Relaxed point defects in Ba4HfTi3O12 (I4mm)

Each is one defect in a periodic cell, named by the atoms that it adds and removes. Nearby atoms may have rearranged, and its site needn't be the most stable one. Unless it was free, the lattice is the bulk crystal's, which may come from another functional.

One interstitial Hf atom (Ba16Hf5O48Ti12, charge +4), loosely relaxed in r2SCAN:
81
Lattice="-8.0614 8.0614 0 8.0614 8.0614 0 0 8.0614 -8.185" pbc="T T T"
Ba 2.005 10.068 -8.173
Ba -1.967 14.122 -8.166
Ba -1.996 18.183 -8.178
Ba 2.022 18.158 -8.169
O -4.053 12.107 -8.053
Ba 2.086 14.14 -8.127
O -4.053 16.102 -8.093
O -0.022 20.15 -8.147
O 0 12.069 -8.05
O 4.319 12.557 -7.908
O 4.323 15.622 -7.689
Hf 5.469 14.057 -6.618
O 7.658 14.062 -6.273
Ti -4.025 16.056 -6.251
Ti 0.055 20.161 -6.298
Ti 0.035 12.085 -6.224
O -4.068 18.119 -6.171
Hf 0.002 8.063 -6.122
O -4.035 10.096 -6.131
O -0.064 10.099 -6.087
O 2.014 12.042 -6.124
O -2.055 12.105 -6.098
O -6.167 12.204 -6.114
Ti -3.919 12.17 -6.135
O -4.012 14.104 -6.096
O 0.008 14.065 -6.102
O -6.024 16.034 -6.107
O -2.079 16.132 -6.112
Hf -0.011 16.158 -6.135
O 2.067 16.183 -6.1
O -0.054 18.254 -6.106
O -2.089 7.906 -5.874
Ti 3.889 11.86 -5.927
O 5.93 12.179 -5.942
Ti 3.923 16.333 -5.941
O 3.971 14.061 -5.516
Ba -1.952 14.112 -4.207
O 4.009 8.123 -4.096
Ba 1.985 9.981 -4.071
Ba -1.978 10.07 -4.051
Ba 6.115 10.133 -4.077
Ba -6.047 10.215 -4.079
O 0.055 12.038 -4.058
O -4.04 12.097 -4.09
Ba -6.024 14.097 -4.074
O 0.058 16.248 -4.058
O 0.042 7.995 -3.98
O -4.056 8.22 -3.953
O 3.969 11.889 -4.03
Ba 1.982 14.107 -4.026
O 0.032 4.122 -3.894
Ba -1.912 6.069 -3.691
Ti 4.122 8.09 -2.295
O 6.003 8.182 -2.162
Ti 0.092 11.916 -2.218
O 0.181 14.24 -2.245
Ti 0.058 4.024 -2.058
O 4.078 6.154 -2.106
Ti -3.936 8.12 -2.054
O -1.911 12.062 -2.125
Ti 0.221 16.262 -2.144
O 0.053 2.078 -2.016
O -4.047 6.106 -1.992
Ti 0.162 8.005 -1.982
O -2.07 8.104 -1.96
O 2.03 8.06 -1.967
O -6.024 8.178 -2.019
O 0.04 10.07 -2.048
Hf -3.989 12.142 -2.036
O 1.972 12.065 -1.982
Hf 4.043 12.065 -1.967
O -1.953 4.021 -1.929
O 2.02 4.078 -1.895
O 0.038 6.09 -1.893
O 3.994 9.983 -1.87
O -4.02 10.102 -1.859
Ba -1.617 14.2 -0.831
O -8.053 8.108 -0.045
O 0.02 8.131 -0.01
Ba 6.061 10.023 -0.007
Ba 2.028 14.123 -0.046

One interstitial Ti atom (Ba16Hf4O48Ti13, charge +4), relaxed in r2SCAN:
81
Lattice="-8.0614 8.0614 0 8.0614 8.0614 0 0 8.0614 -8.185" pbc="T T T"
O 0.023 8.085 -8.182
Ba -2.005 10.094 -8.153
Ba -6.015 14.104 -8.15
O 3.966 12.058 -8.137
O -3.972 12.161 -8.116
Ba 2.039 14.093 -8.134
O 4.011 16.189 -8.144
O 0.142 16.262 -8.137
Ba -2.009 18.151 -8.136
Ba 2.133 18.236 -8.146
O 0.043 20.132 -8.128
O -0.04 12.018 -8.009
O -4.108 16.081 -8.017
Ba -2.055 14.04 -7.787
Ti 4.003 16.125 -6.31
O -2.122 20.061 -6.254
Ti 0.133 20.126 -6.287
Hf -0.021 8.039 -6.205
Ti 3.975 11.903 -6.227
Ti 0.069 12.053 -6.183
O 3.932 14.189 -6.24
Ti -4.064 16.05 -6.184
O 5.973 16.138 -6.155
O -0.023 22.098 -6.156
O -4.035 10.13 -6.109
O 3.961 10.069 -6.125
Ti -3.959 12.02 -6.059
O -6.064 12.101 -6.119
O 1.981 12.053 -6.117
O 0.017 14.064 -6.056
O -2.065 16.151 -6.066
Hf 0.026 16.151 -6.075
O 2.079 16.188 -6.058
O 2.007 8.054 -5.955
O -0.018 10.083 -5.953
O -2.057 12.07 -6.014
O -4.063 14.142 -6.013
O 0.002 18.219 -6.04
Ba 5.831 13.88 -4.766
Ba 2 6.04 -4.072
Ba -2.006 10.042 -4.06
Ba -6.02 10.089 -4.109
Ba 2.075 10.122 -4.094
O -4.063 12.077 -4.094
O 4.005 12.08 -4.146
Ba -2.017 14.091 -4.081
Ba 2.053 14.106 -4.141
Ba -2.011 18.163 -4.133
O 0.005 4.1 -3.967
O 4.068 8.107 -3.96
O 0.034 12.127 -3.96
O 0.018 16.141 -3.966
O -3.965 8.08 -3.949
O -0.434 7.631 -3.659
Ti -1.572 6.492 -2.403
Ti 0.063 3.905 -2.138
O -1.877 4.407 -2.097
O -3.642 6.181 -2.099
Ti -4.15 8.122 -2.126
O 2.064 8.131 -2.054
Ti 4.119 8.082 -2.138
O 0.074 10.113 -2.051
Ti 0.028 12.168 -2.139
Ti -0.049 16.061 -2.068
O -0.039 2.06 -2.017
O 1.956 4.058 -1.988
O 4.049 6.126 -2.004
O -6.002 8.021 -2.017
O -3.999 10.02 -1.976
O 4.156 10.101 -2.004
Hf -4.019 12.102 -2.032
O -1.937 12.104 -2.006
Hf 4.074 12.132 -2.048
O 2.034 12.21 -2.003
O 0.007 14.151 -1.997
O -1.965 16.125 -2
Ti 0.269 8.312 -1.83
O -0.003 6.103 -1.648
O -1.95 8.057 -1.642
Ba -2.019 14.082 -0.069
Ba -6.066 10.037 -0.005

One interstitial Ti atom (Ba16Hf4O48Ti13, charge +3, atomic moments summing to 0.9 μB), loosely relaxed in r2SCAN:
81
Lattice="-8.0614 8.0614 0 8.0614 8.0614 0 0 8.0614 -8.185" pbc="T T T"
O 0.017 8.082 -8.157
Ba -1.998 10.087 -8.156
Ba -6.021 14.114 -8.154
Ba 2.114 18.215 -8.165
O 3.963 12.056 -8.131
O -3.975 12.159 -8.11
Ba 2.038 14.091 -8.136
O 0.104 16.227 -8.135
O 4.012 16.187 -8.138
Ba -2.012 18.148 -8.137
O 0.041 20.134 -8.121
O -0.031 12.018 -7.999
O -4.106 16.089 -8.008
Ba -2.045 14.05 -7.831
Ti 4.001 16.122 -6.3
Ti 0.135 20.126 -6.277
Hf -0.02 8.037 -6.154
Ti 3.971 11.898 -6.22
Ti 0.064 12.055 -6.177
O 3.928 14.19 -6.231
Ti -4.061 16.044 -6.179
O -2.128 20.061 -6.244
O -0.029 22.091 -6.151
O -4.036 10.133 -6.11
O 3.958 10.068 -6.116
Ti -3.956 12.019 -6.069
O -6.064 12.099 -6.12
O 1.982 12.054 -6.107
O 0.015 14.063 -6.053
O -2.067 16.148 -6.062
Hf 0.022 16.147 -6.073
O 5.966 16.137 -6.149
O 2.073 16.189 -6.064
O 2.011 8.05 -5.952
O -2.053 12.078 -6.022
O -4.055 14.141 -6.02
O -0.002 18.215 -6.045
O -0.019 10.086 -5.949
Ba 5.82 13.871 -4.751
Ba 2.007 6.04 -4.063
Ba -6.024 10.084 -4.099
Ba 2.067 10.116 -4.077
O -4.058 12.08 -4.096
O 4.002 12.078 -4.14
Ba -2.015 14.092 -4.069
Ba 2.042 14.108 -4.123
Ba -2.009 18.156 -4.115
O 0.007 4.09 -3.985
O -3.979 8.084 -3.971
O 4.067 8.106 -3.962
Ba -2.006 10.049 -4.05
O 0.033 12.128 -3.96
O 0.016 16.14 -3.965
O -0.351 7.709 -3.76
Ti -1.51 6.544 -2.455
Ti 0.056 3.923 -2.145
O -1.87 4.375 -2.077
O -3.671 6.187 -2.08
Ti -4.129 8.113 -2.135
Ti 4.076 8.084 -2.131
Ti 0.028 12.126 -2.13
O -0.033 2.062 -2.008
O 1.965 4.039 -1.995
O 4.047 6.121 -2
O -5.998 8.024 -2.009
O 2.085 8.142 -2.044
O 6.099 8.063 -1.993
O -4.018 10.028 -1.982
O 0.086 10.139 -2.038
O 4.161 10.106 -2
Hf -4.023 12.098 -2.031
O -1.941 12.103 -2
Hf 4.085 12.144 -2.041
O 2.042 12.217 -1.999
O 0.008 14.155 -1.987
Ti -0.054 16.056 -2.05
Ti 0.218 8.264 -1.852
O 0.083 6.054 -1.714
O -1.997 8.14 -1.717
Ba -2.015 14.085 -0.066
Ba -6.073 10.027 -0.007

O in place of one Ba atom (Ba15Hf4O49Ti12, charge -2), loosely relaxed in r2SCAN:
80
Lattice="-8.0614 8.0614 0 8.0614 8.0614 0 0 8.0614 -8.185" pbc="T T T"
Ba -1.984 10.104 -8.176
Ba -1.985 14.115 -8.169
Ba 2.018 14.085 -8.165
Ba 6.032 14.095 -8.159
Ba -5.993 14.156 -8.169
O -0.015 16.138 -8.179
Ba -2.016 18.15 -8.178
Ba 2.029 18.156 -8.161
O -4.037 12.099 -8.084
O -0.028 12.092 -8.074
O 4.051 12.142 -8.066
O -4.022 16.102 -8.07
O 4.021 16.133 -8.073
O -0.018 20.178 -8.053
O 0.475 9.119 -7.845
Ti -4.07 16.219 -6.26
Ti 0.151 12.05 -6.246
Ti 4.075 12.062 -6.15
Ti 4.055 16.144 -6.222
Ti 0.081 20.197 -6.201
O -0.017 6.027 -6.061
O -2.016 8.116 -6.135
Hf 0.067 8.154 -6.081
O -4.04 10.068 -6.086
O 4.049 10.092 -6.054
O -6.108 12.105 -6.087
Ti -3.923 12.147 -6.106
O -2.07 12.099 -6.083
O 5.98 12.107 -6.08
O 2.014 12.153 -6.052
O -4.029 14.068 -6.083
O -0.017 14.065 -6.084
O 4.044 14.155 -6.079
O -2.079 16.133 -6.079
Hf -0.007 16.123 -6.131
O 2.062 16.137 -6.08
O -0.027 18.202 -6.063
O 2.111 7.983 -5.959
O -0.044 10.241 -5.767
Ba 2.045 6.05 -4.06
Ba -1.99 6.058 -4.082
Ba -6.001 10.105 -4.1
Ba 2.048 10.109 -4.056
Ba 6.047 10.104 -4.094
O -4.051 12.092 -4.068
O 4.019 12.103 -4.074
Ba -2.015 14.104 -4.076
Ba 2.056 14.115 -4.103
O -0.016 4.06 -3.975
O -4.008 8.074 -3.98
O -0.004 8.08 -3.988
O 4.036 8.076 -3.953
Ba -2.012 10.121 -4.041
O -0.021 16.1 -4.025
O 0.002 12.172 -3.928
Ti 0.035 3.997 -2.107
Ti -3.953 8.101 -2.112
Ti 4.134 8.062 -2.112
Ti -0.002 12.167 -2.109
O 1.968 16.107 -2.1
Ti 0.151 16.203 -2.133
O -0.071 18.133 -2.141
O -1.97 4.045 -1.978
O 1.937 4.072 -2.027
O -4.057 6.11 -1.975
O -0.018 6.072 -1.981
O 3.998 6.096 -1.963
O -2.075 8.068 -1.984
Ti 0.093 8.082 -2.022
O 1.959 8.074 -1.983
O 5.99 8.07 -2.004
O -4.026 10.022 -2.007
O 4.008 10.038 -1.963
O -0.018 10.07 -1.981
Hf -4.081 12.049 -1.956
O -1.994 12.098 -1.965
O 1.959 12.105 -1.956
Hf 4.041 12.109 -2.01
O -0.022 14.108 -1.997
O -0.022 15.862 -0.127

O in place of one Ba atom (Ba15Hf4O49Ti12, charge -4), loosely relaxed in r2SCAN:
80
Lattice="-8.0614 8.0614 0 8.0614 8.0614 0 0 8.0614 -8.185" pbc="T T T"
Ba -1.972 14.121 -8.152
Ba -1.982 18.145 -8.167
O -4.021 12.079 -8.103
O 4.025 12.137 -8.069
Ba 1.986 14.091 -8.139
Ba -6.045 14.151 -8.15
O -4.015 16.094 -8.071
O 4.027 16.126 -8.078
Ba 1.997 18.149 -8.149
O -0.017 20.149 -8.051
Ba -1.976 22.166 -8.149
O 0.473 10.071 -7.438
Ti 0.236 11.605 -6.438
Hf 0.109 8.373 -6.256
Ti -4.049 16.219 -6.266
O -2.018 11.947 -6.171
Ti 4.08 12.053 -6.152
Ti 4.058 16.14 -6.227
O 0 6.037 -6.116
O -2.014 8.179 -6.133
O 4.082 10.076 -6.051
O -6.072 12.1 -6.1
Ti -3.891 12.094 -6.125
O 2.009 12.057 -6.079
O 5.957 12.105 -6.095
O -3.984 14.035 -6.099
O 0.005 14.086 -6.139
O 4.03 14.152 -6.085
O -2.086 16.128 -6.081
Hf 0.002 16.081 -6.109
O 2.08 16.14 -6.087
O 3.984 18.128 -6.092
O -0.021 18.194 -6.088
Ti 0.104 20.22 -6.141
O -5.961 16.084 -6.027
O -0.035 10.144 -5.243
O -0.019 4.048 -4.086
Ba -1.953 6.084 -4.131
Ba -6.06 10.097 -4.067
O -4.012 12.078 -4.081
O 3.994 12.112 -4.094
Ba -6.042 14.116 -4.114
Ba -1.955 14.064 -4.113
Ba 1.983 14.086 -4.125
Ba -1.959 18.16 -4.092
O 0.014 7.973 -3.962
O 4.023 8.043 -3.98
O -4.034 8.064 -3.972
Ba -2.098 10.09 -3.978
Ba 2.119 10.085 -3.982
O -0.012 16.094 -4.018
O 0 12.208 -3.862
O -1.993 4.037 -2.07
O 1.942 4.08 -2.087
O -0.023 6.034 -2.052
Ti 4.117 8.02 -2.136
Ti -3.993 8.082 -2.102
Ti 0.084 8.108 -2.083
Ti -0.007 12.186 -2.085
O -0.063 18.096 -2.098
Ti 0.026 4.099 -2.018
O -4.065 6.101 -1.971
O 3.993 6.082 -1.971
O 1.98 8.048 -1.98
O 5.97 8.033 -2.028
O -2.091 8.053 -1.985
O -4.059 10.013 -1.978
O -0.015 10.023 -1.997
O 4.015 10.024 -1.985
Hf -4.091 12.047 -1.953
Hf 4.034 12.122 -2.027
O -0.012 14.072 -1.977
O 1.986 16.078 -2.047
Ti 0.143 16.222 -1.964
O -2.012 12.077 -1.939
O 1.97 12.081 -1.94
O -0.083 4.21 -0.131
Ba 6.019 10.063 -0.114
O -0.082 15.923 -0.1
O -0.016 8.064 -0.003

O in place of one Ba atom (Ba15Hf4O49Ti12, charge -1, atomic moments summing to 0.9 μB), loosely relaxed in r2SCAN:
80
Lattice="-8.0614 8.0614 0 8.0614 8.0614 0 0 8.0614 -8.185" pbc="T T T"
Ba -1.993 10.141 -8.171
Ba -5.996 14.146 -8.177
Ba -2.009 14.123 -8.179
Ba 2.032 14.095 -8.173
Ba 6.036 14.102 -8.152
Ba -2.04 18.156 -8.173
Ba 2.033 18.162 -8.163
O -4.053 12.089 -8.08
O -0.041 12.113 -8.089
O 4.065 12.142 -8.072
O -4.044 16.098 -8.084
O 4.027 16.121 -8.061
O -0.019 20.168 -8.056
O 0.889 9.036 -7.812
Ti 0.139 12.074 -6.273
Ti -4.068 16.277 -6.268
Hf -0.013 16.121 -6.152
Ti 4.053 16.207 -6.207
Ti 0.074 20.177 -6.207
O -0.011 6.045 -6.107
O -2.026 8.069 -6.118
O 4.049 10.066 -6.05
O -2.089 12.1 -6.088
O 1.98 12.131 -6.061
O 5.99 12.099 -6.078
Ti -3.941 12.198 -6.1
Ti 4.084 12.154 -6.148
O -4.037 14.052 -6.083
O -0.024 14.055 -6.091
O 4.02 14.071 -6.076
O -2.081 16.12 -6.1
O 2.056 16.115 -6.089
O 4.02 18.086 -6.088
O -0.023 18.196 -6.081
O 1.945 20.158 -6.089
Hf 0.064 8.121 -5.978
O 2.115 7.961 -5.898
O -0.113 10.189 -5.912
Ba -2.012 6.054 -4.071
Ba -6.01 10.113 -4.087
Ba 2.059 10.123 -4.073
Ba 6.042 10.118 -4.102
O -4.053 12.085 -4.073
O 4.01 12.089 -4.07
Ba -2.023 14.103 -4.081
Ba 2.05 14.113 -4.099
O -0.039 16.106 -4.056
O -0.015 4.063 -3.98
O -4.023 8.06 -3.987
O -0.018 8.071 -3.984
Ba -2.027 10.131 -4.043
Ba -5.996 14.1 -4.041
O 4.065 8.072 -3.926
O -0.005 12.137 -3.93
Ti 0.117 16.233 -2.208
Ti 0.033 4.062 -2.109
Ti -3.969 8.097 -2.106
Ti 4.149 8.058 -2.097
Ti -0.006 12.178 -2.102
O 1.938 16.085 -2.113
O -0.073 18.108 -2.112
O -1.98 4.036 -1.981
O 1.939 4.073 -2.027
O -0.022 6.039 -1.991
O -4.063 6.097 -1.977
O 4.005 6.094 -1.96
O -2.086 8.06 -1.987
Ti 0.09 8.117 -1.993
O 1.947 8.068 -1.986
O 6.022 8.056 -1.954
O -4.021 10.016 -2.027
O -0.02 10.048 -1.981
O -1.985 12.09 -1.966
O 1.95 12.093 -1.956
Hf 4.033 12.102 -2.009
O 4.008 10.027 -1.949
Hf -4.082 12.042 -1.947
O -0.029 14.116 -1.949
O -0.001 16.146 -0.077
O -0.018 8.066 -0.011

O in place of one Ba atom (Ba15Hf4O49Ti12, charge -3, atomic moments summing to 0.9 μB), relaxed in r2SCAN:
80
Lattice="-8.0614 8.0614 0 8.0614 8.0614 0 0 8.0614 -8.185" pbc="T T T"
Ba -6.029 14.149 -8.167
Ba -1.99 14.134 -8.172
Ba 2.015 14.112 -8.169
Ba -1.999 18.145 -8.171
Ba 1.999 18.142 -8.162
Ba -1.982 22.172 -8.174
O -4.04 12.065 -8.098
O 4.047 12.129 -8.076
O -4.013 16.097 -8.09
O 4.027 16.115 -8.071
O -0.013 20.143 -8.048
O 0.427 10.088 -7.279
Ti 0.188 11.889 -6.377
Ti -4.058 16.275 -6.277
Hf 0.086 8.252 -6.227
O -2.039 11.992 -6.151
Ti 4.101 12.149 -6.152
Ti 4.051 16.196 -6.219
Ti 0.095 20.198 -6.174
O -0.001 6.023 -6.099
O -2.019 8.132 -6.125
O 4.074 10.057 -6.059
O -6.084 12.082 -6.09
O 1.988 12.121 -6.077
O 5.985 12.093 -6.088
Ti -3.914 12.152 -6.117
O -4.002 14.012 -6.101
O -0.01 14.028 -6.123
O 4.043 14.075 -6.087
O -2.083 16.105 -6.088
Hf -0.006 16.076 -6.11
O 2.072 16.097 -6.088
O 3.989 18.077 -6.092
O -0.017 18.174 -6.083
O -5.965 16.057 -6.032
O -0.023 10.173 -5.389
Ba -1.968 6.079 -4.112
Ba -6.057 10.091 -4.058
O -4.026 12.069 -4.087
O 4.01 12.097 -4.09
Ba -6.029 14.116 -4.104
Ba -1.981 14.084 -4.094
Ba 2.01 14.104 -4.101
Ba -1.969 18.155 -4.087
O -0.017 4.028 -4.018
O -4.028 8.049 -3.984
O 0.005 7.993 -3.991
O 4.028 8.045 -3.982
Ba -2.081 10.095 -4.008
Ba 2.119 10.094 -4.035
O -0.012 16.089 -4.021
O -0.004 12.179 -3.921
Ti 0.031 4.121 -2.056
O 1.946 4.073 -2.066
O -0.023 6.02 -2.053
Ti 4.122 8.03 -2.139
Ti -3.985 8.084 -2.104
Ti 0.082 8.126 -2.082
Ti -0.005 12.183 -2.119
O 1.99 16.071 -2.053
O -1.984 4.024 -2.028
O -4.058 6.092 -1.976
O 4 6.08 -1.981
O 1.97 8.048 -1.996
O 5.978 8.035 -2.015
O -2.078 8.05 -1.998
O -4.042 10.008 -2.007
O -0.016 10.016 -2.009
O 4.013 10.015 -1.983
Hf -4.087 12.041 -1.954
O -1.998 12.069 -1.96
O 1.963 12.07 -1.962
Hf 4.035 12.108 -2.026
O -0.011 14.048 -1.994
Ti 0.144 16.228 -1.967
O -0.048 18.076 -2.047
O -0.051 4.227 -0.054
Ba 6.028 10.08 -0.076
O -0.054 15.92 -0.084
O -0.013 8.048 -0.007

O in place of one Ba atom (Ba15Hf4O49Ti12, charge +1, atomic moments summing to 0.9 μB), loosely relaxed in r2SCAN:
80
Lattice="-8.0614 8.0614 0 8.0614 8.0614 0 0 8.0614 -8.185" pbc="T T T"
O -0.029 16.135 -8.175
Ba -2.061 18.131 -8.159
O -0.012 20.146 -8.152
O -4.042 12.062 -8.072
O 4.014 12.129 -8.08
Ba -5.988 14.129 -8.127
Ba 2.044 14.123 -8.124
Ba 6.028 14.102 -8.135
Ba -2.041 14.154 -8.139
O -3.999 16.09 -8.09
Ba 2.039 18.116 -8.126
Ba 5.953 18.088 -8.093
O 4.007 16.104 -8.044
Ti -4.074 16.261 -6.279
Hf 0.043 8.103 -6.156
Ti 4.078 12.111 -6.151
O -0.031 14.002 -6.16
Ti 4.025 16.151 -6.175
Ti 0.08 20.165 -6.191
O -2.036 12.075 -6.137
O 5.969 12.089 -6.116
Ti -3.91 12.158 -6.091
O -4.037 14.036 -6.095
O 8.036 14.044 -6.085
O 3.999 14.073 -6.07
O -2.091 16.099 -6.063
Hf -0.023 16.115 -6.102
O 2.039 16.099 -6.057
O 5.985 16.108 -6.071
O 4.008 18.08 -6.07
O -0.046 18.188 -6.099
O 1.924 20.133 -6.099
O -0.075 10.138 -6.01
O 4.063 10.058 -6.049
O 1.965 12.105 -5.986
O -5.984 16.075 -6.039
Ti 0.131 12.05 -5.849
Ba 2.084 10.049 -4.062
Ba -5.994 10.059 -4.08
Ba 6.005 10.078 -4.103
O -4.019 12.082 -4.098
O 4.042 12.073 -4.06
O 8.008 12.077 -4.063
Ba -2.036 14.104 -4.051
Ba -5.96 14.156 -4.12
Ba 5.995 14.158 -4.124
O -4.057 8.045 -3.962
O -0.009 8.063 -3.977
Ba -2.043 10.063 -4.045
O -0.006 12.095 -4.012
Ba 2.082 14.104 -4.048
O 4.03 8.062 -3.935
O -0.025 16.183 -3.944
Ti 0.001 4.28 -2.273
O 1.925 4.164 -2.135
Ti -3.974 8.093 -2.075
Ti 4.147 8.052 -2.096
O -1.904 3.974 -1.953
O -4.023 6.078 -1.959
O -0.064 6.068 -1.983
O 4.035 6.106 -1.962
O -2.078 8.08 -1.99
Ti 0.078 8.129 -2.03
O 1.929 8.057 -1.975
O 6.034 8.12 -1.975
O -4.052 10.021 -2.026
O -0.012 10.093 -1.991
Hf -4.098 12.049 -1.969
O -1.967 12.081 -1.985
O 1.95 12.082 -1.982
Hf 4.039 12.083 -2.002
O -0.018 14.074 -2.005
Ti 0.124 15.906 -1.967
O 1.955 16.023 -2.016
O 3.999 10.011 -1.941
Ti -0.011 12.019 -1.926
O 0.242 2.148 -1.665
O 0.693 2.447 -0.398
O 0.244 3.708 -0.091
O -0.062 16.038 -0.007

O in place of one Hf atom (Ba16Hf3O49Ti12, charge -2), loosely relaxed in r2SCAN:
80
Lattice="-8.0614 8.0614 0 8.0614 8.0614 0 0 8.0614 -8.185" pbc="T T T"
Ba -2.016 14.118 -8.178
Ba 2.039 14.127 -8.178
Ba -1.987 18.153 -8.171
Ba 2.025 18.151 -8.162
Ba -1.976 10.005 -8.136
O -4.029 12.075 -8.078
O 4.009 12.07 -8.082
Ba -6.13 14.23 -8.076
Ba 6.135 14.2 -8.077
O -4.053 16.125 -8.054
O -0.039 16.077 -8.123
O 3.997 16.118 -8.11
O 0 20.126 -8.114
O -0.02 12.012 -8.018
O 0.502 8.846 -6.513
Ti 0.066 12.184 -6.171
Ti -3.988 16.226 -6.194
Ti 4.041 16.205 -6.224
Ti 0.094 20.175 -6.226
O 4.042 10.043 -6.079
O -2.023 12 -6.07
O 1.932 12.026 -6.062
O -6.046 12.051 -6.097
Ti -3.979 12.137 -6.114
O 5.976 12.06 -6.095
Ti 4.118 12.162 -6.107
O -4.026 14.036 -6.083
O -0.023 14.019 -6.07
O 3.966 14.026 -6.089
Hf 0.004 16.147 -6.095
O 5.805 16.098 -6.055
O -0.037 18.15 -6.05
O 3.968 18.12 -6.089
O -0.021 21.94 -6.069
O -0.027 9.961 -5.954
O -2.081 16.077 -6.044
O 2.016 16.072 -6.044
O 2.172 8.049 -5.936
Ba -1.9 6.157 -4.184
Ba 1.931 6.123 -4.137
Ba -1.987 9.975 -4.089
Ba 2.017 10.031 -4.055
Ba -6.026 10.094 -4.081
Ba 6.059 10.1 -4.063
O -4.04 12.072 -4.082
O 4.02 12.077 -4.078
Ba 2.047 14.114 -4.052
O -0.009 4.016 -3.969
O -4.06 8.045 -3.953
O 4.027 8.05 -3.973
O -0.017 12.01 -4.016
Ba -2.031 14.105 -4.047
O -0.045 16.073 -4.01
O -0.038 8.032 -3.781
Ti 0.001 4.095 -2.124
Ti -3.965 8.048 -2.104
Ti 4.096 8.051 -2.098
Ti 0.008 12.14 -2.102
O -0.009 14.02 -2.051
O -1.972 4 -1.966
O 1.957 4.006 -1.973
O 4.011 6.084 -1.975
Ti 0.083 8.136 -2.007
O 5.974 8.05 -2.047
O -4.051 10.017 -1.975
O 4.011 10.024 -1.973
O 8.05 10.052 -2.033
Hf -4.024 12.098 -2.019
O -1.975 12.065 -1.984
O 1.961 12.068 -1.987
Hf 4.036 12.101 -2.005
O 1.978 16.118 -2.017
Ti 0.077 16.212 -2.043
O -0.015 5.963 -1.927
O -4.073 6.092 -1.946
O -2.097 8.047 -1.94
O 1.999 8.051 -1.947
O -0.01 10.055 -1.934
O -0.111 16.065 -0.219
Ba -6.006 10.097 -0.023

O in place of one Hf atom (Ba16Hf3O49Ti12, charge -4), loosely relaxed in r2SCAN:
80
Lattice="-8.0614 8.0614 0 8.0614 8.0614 0 0 8.0614 -8.185" pbc="T T T"
Ba -2.029 14.116 -8.15
Ba -1.922 9.982 -8.058
O -4.065 12.062 -8.1
O -0.028 12.105 -8.119
O 3.999 12.104 -8.101
Ba 2.004 14.125 -8.136
Ba 6.133 14.215 -8.061
O -4.099 16.142 -8.051
O -0.073 16.103 -8.136
O 3.983 16.12 -8.122
Ba 2.007 18.141 -8.135
Ba -2.026 18.154 -8.144
O -0.024 20.129 -8.115
Ti 0.056 12.059 -6.209
Ti -4.085 16.191 -6.189
Ti 4.026 16.168 -6.227
Ti 0.07 20.194 -6.21
O 2.038 8.68 -6.101
O 4.099 10.154 -6.083
O -0.067 10.297 -6.06
O -2.085 12.036 -6.098
O -6.071 12.075 -6.089
Ti -3.97 12.15 -6.112
O 1.974 12.121 -6.093
Ti 4.09 12.114 -6.113
O 5.974 12.106 -6.095
O -3.886 13.988 -6.093
O -0.094 14.071 -6.058
O 3.968 14.077 -6.091
O -5.806 15.344 -6.083
O -2.136 16.14 -6.058
Hf -0.048 16.12 -6.088
O 1.99 16.096 -6.062
O 5.805 16.104 -6.073
O 3.953 18.095 -6.09
O -0.059 18.165 -6.056
O -0.07 21.949 -6.057
Ba -1.929 6.147 -4.185
Ba -1.924 9.987 -4.192
Ba 6.033 10.107 -4.08
O -4.056 12.057 -4.075
O 4.005 12.112 -4.07
Ba -2.032 14.102 -4.074
Ba 2.011 14.116 -4.102
Ba 2.01 18.149 -4.101
Ba 1.901 6.033 -3.973
O -4.063 8.056 -3.96
O 3.94 8.07 -3.989
Ba 1.921 10.109 -4.033
O -0.036 12.097 -3.959
O -0.068 16.102 -4.025
O -0.037 4.009 -3.949
O -0.025 8.034 -3.769
Ti -0.041 4.091 -2.076
Ti -3.983 8.067 -2.118
Ti 4.066 8.069 -2.1
Ti -0.038 12.157 -2.093
O 1.973 16.122 -2.059
O -2 4.003 -1.969
O 1.939 4.017 -1.985
O -4.083 6.096 -1.958
O 3.984 6.09 -1.989
Ti 0.051 8.147 -1.996
O 5.941 8.062 -2.048
O -4.082 10.02 -1.967
O 3.977 10.025 -1.987
O 8.025 10.061 -2.03
Hf -4.038 12.087 -2.012
O -1.998 12.076 -1.976
O 1.936 12.078 -1.985
Hf 4.022 12.091 -2.007
O -0.045 14.04 -2.032
Ti 0.056 16.207 -2.013
O -0.047 5.977 -1.941
O -2.113 8.059 -1.941
O 1.968 8.059 -1.917
O -0.038 10.062 -1.941
O -0.034 16.091 -0.218
Ba 1.91 14.126 -0.06
Ba 1.929 2.028 -0.017
